Relaxed structures from a DFT study of a free-standing (112) film of 8 cation layers cut from tetragonal (P42/nmc) HfO2; indexed on a 3.6 × 3.6 × 5.2 Å cell, with 2 × (O replaced by 2 F) on each face per 36 Å² cell

They can include metastable forms, forms that only their symmetry keeps from distorting, and reference structures, such as a clean host or a free molecule. Many lattices were held, and may come from another functional. Learned potentials proposed many of the starting structures, and made any amorphous part.

A film (8 F, 16 Hf and 28 O atoms), relaxed in r2SCAN+rVV10:
52
Lattice="5.0421 0 0 0 7.2123 0 0 0 30.1" pbc="T T F"
F 3.216 0.12 7.016
F 1.99 3.706 6.985
F 4.321 5.155 8.445
F 0.898 1.646 8.5
Hf 2.556 0.504 8.745
Hf 2.63 4.077 8.722
O 3.52 2.296 9.038
O 1.69 5.892 9.004
O 3.956 0.078 10.166
O 1.27 3.69 10.223
Hf 0.199 5.733 10.391
Hf 4.974 2.117 10.493
O 1.336 0.572 10.71
O 3.838 4.211 10.721
O 3.701 1.985 12.086
O 1.202 5.58 12.146
Hf 2.536 3.994 12.284
Hf 2.446 0.391 12.413
O 1.182 2.43 12.506
O 3.671 5.996 12.571
O 3.71 3.834 13.947
O 1.133 0.272 13.955
Hf 4.961 5.833 14.123
Hf 5.028 2.255 14.16
O 3.676 0.684 14.331
O 1.176 4.233 14.367
O 1.241 2.107 15.778
O 3.779 5.703 15.783
Hf 2.467 4.111 15.948
Hf 2.528 0.515 16.016
O 3.769 2.524 16.167
O 1.285 6.093 16.172
O 3.833 0.369 17.555
O 1.332 3.921 17.63
Hf 5.004 2.379 17.783
Hf 0.03 5.985 17.768
O 1.278 0.782 17.99
O 3.862 4.359 18.021
O 3.768 2.147 19.401
O 1.241 5.791 19.399
Hf 2.618 4.229 19.635
Hf 2.36 0.626 19.704
O 1.314 2.662 19.93
O 3.688 6.284 19.897
O 0.883 0.461 21.112
O 4.091 4.066 21.073
Hf 4.969 2.269 21.385
Hf 0.007 5.86 21.373
F 1.685 4.755 21.62
F 3.3 1.149 21.659
F 0.576 2.665 23.115
F 4.403 6.225 23.11

A film (8 F, 16 Hf and 28 O atoms), relaxed in r2SCAN+rVV10:
52
Lattice="5.0421 0 0 0 7.2123 0 0 0 30.2" pbc="T T F"
F 1.809 4.051 7.033
F 2.638 7.205 6.994
F 1.023 1.979 8.524
F 4.172 4.907 8.565
Hf 2.453 0.419 8.826
Hf 2.378 3.914 8.82
O 3.491 2.225 8.903
O 1.647 5.811 9.336
O 4.178 0.04 9.838
Hf 4.846 2.041 10.405
O 1.133 3.653 10.536
Hf 4.968 5.529 10.511
O 1.548 0.887 10.749
O 3.681 3.921 10.79
O 4.096 1.525 12.197
O 1.117 5.787 12.169
O 3.644 6.006 12.318
Hf 2.397 4.131 12.406
Hf 2.337 0.417 12.546
O 1.601 2.37 13.02
O 4.153 3.845 13.538
Hf 4.874 5.773 14.028
Hf 4.872 2.056 14.144
O 1.086 0.236 14.25
O 3.609 0.38 14.408
O 1.658 4.722 14.353
O 1.087 2.377 15.793
O 4.178 5.247 15.848
O 3.607 2.521 15.948
Hf 2.351 0.701 16.056
Hf 2.354 4.196 16.172
O 1.632 6.125 16.661
O 4.123 0.387 17.177
Hf 4.857 2.339 17.653
Hf 4.917 5.837 17.794
O 1.122 3.964 17.882
O 1.577 1.234 18.003
O 3.638 4.18 18.031
O 1.158 6.049 19.41
O 4.071 1.867 19.452
Hf 2.447 4.44 19.688
O 3.653 6.315 19.659
Hf 2.325 0.716 19.794
O 1.659 2.717 20.364
O 4.172 4.158 20.858
O 0.972 0.532 21.298
Hf 4.973 2.336 21.371
Hf 4.899 6.056 21.377
F 1.653 5.064 21.633
F 3.547 0.77 21.675
F 0.091 2.76 23.206
F 4.341 5.91 23.167
